Relaxed crystal structures

Li2GaAlTe4 (I-4), relaxed in r2SCAN+rVV10:
{"group": "I-4", "cell": {"a": 6.345, "c": 11.751}, "sites": [["Li", "2a", 0, 0, 0], ["Li", "2c", 0, 0.5, 0.25], ["Al", "2b", 0, 0, 0.5], ["Ga", "2d", 0, 0.5, 0.75], ["Te", "8g", 0.2661, 0.2495, 0.1243]]}

LiAgAl2Te4 (I-4), relaxed in r2SCAN+rVV10:
{"group": "I-4", "cell": {"a": 6.34, "c": 11.893}, "sites": [["Li", "2a", 0, 0, 0], ["Ag", "2c", 0, 0.5, 0.25], ["Al", "2b", 0, 0, 0.5], ["Al", "2d", 0, 0.5, 0.75], ["Te", "8g", 0.2684, 0.2462, 0.1228]]}

LiCuAl2Te4 (I-4), relaxed in r2SCAN+rVV10:
{"group": "I-4", "cell": {"a": 6.13, "c": 11.975}, "sites": [["Li", "2a", 0, 0, 0], ["Cu", "2c", 0, 0.5, 0.25], ["Al", "2b", 0, 0, 0.5], ["Al", "2d", 0, 0.5, 0.75], ["Te", "8g", 0.2516, 0.2576, 0.1283]]}

Li2InAlTe4 (Pc), relaxed in r2SCAN+rVV10:
{"group": "Pn", "cell": {"a": 9.015, "b": 7.615, "c": 7.281, "beta": 90.25}, "sites": [["Al", "2a", 0.125, 0.8263, 0], ["In", "2a", 0.3726, 0.3262, 0.0006], ["Li", "2a", 0.6233, 0.8426, -0.0035], ["Li", "2a", 0.879, 0.3348, 0.0006], ["Te", "2a", 0.131, 0.823, 0.3604], ["Te", "2a", 0.3806, 0.3232, 0.3862], ["Te", "2a", 0.6201, 0.8508, 0.3752], ["Te", "2a", 0.866, 0.3251, 0.3774]]}

LiMgZnAlTe4 (I-4), relaxed in r2SCAN+rVV10:
{"group": "I-4", "cell": {"a": 6.313, "c": 12.095}, "sites": [["Li", "2a", 0, 0, 0], ["Mg", "2c", 0, 0.5, 0.25], ["Al", "2b", 0, 0, 0.5], ["Zn", "2d", 0, 0.5, 0.75], ["Te", "8g", 0.2673, 0.2482, 0.1223]]}

LiZn2AlTe4 (I-42m), relaxed in r2SCAN+rVV10:
{"group": "I-42m", "cell": {"a": 6.175, "c": 12.043}, "sites": [["Li", "2a", 0, 0, 0], ["Al", "2b", 0, 0, 0.5], ["Zn", "4d", 0, 0.5, 0.25], ["Te", "8i", 0.2551, 0.2551, 0.1257]]}

LiMgZnAlTe4 (I-4), relaxed in r2SCAN+rVV10:
{"group": "I-4", "cell": {"a": 6.135, "c": 12.737}, "sites": [["Li", "2a", 0, 0, 0], ["Mg", "2b", 0, 0, 0.5], ["Al", "2c", 0, 0.5, 0.25], ["Zn", "2d", 0, 0.5, 0.75], ["Te", "8g", 0.2421, 0.2467, 0.1307]]}

LiAgAl2Te4 (Pc), relaxed in r2SCAN+rVV10:
{"group": "Pn", "cell": {"a": 8.899, "b": 7.467, "c": 7.211, "beta": 89.95}, "sites": [["Al", "2a", 0.125, 0.8247, 0], ["Al", "2a", 0.373, 0.3232, -0.0006], ["Li", "2a", 0.6217, 0.8385, 0.0006], ["Ag", "2a", 0.8766, 0.3408, 0.0044], ["Te", "2a", 0.1171, 0.8216, 0.3647], ["Te", "2a", 0.3785, 0.3117, 0.3642], ["Te", "2a", 0.6325, 0.8429, 0.3796], ["Te", "2a", 0.8682, 0.3419, 0.3893]]}

LiAgAl2Te4 (Pm), relaxed in r2SCAN+rVV10:
{"group": "Pm", "cell": {"a": 7.529, "b": 4.182, "c": 7.455, "beta": 100.26}, "sites": [["Li", "1a", 0, 0, 0], ["Al", "1a", 0.345, 0, 0.6298], ["Al", "1a", 0.6401, 0, 0.3337], ["Ag", "1b", 0.8976, 0.5, 0.5593], ["Te", "1a", 0.2933, 0, 0.2822], ["Te", "1b", 0.7797, 0.5, 0.182], ["Te", "1a", 0.7008, 0, 0.7011], ["Te", "1b", 0.2261, 0.5, 0.7931]]}
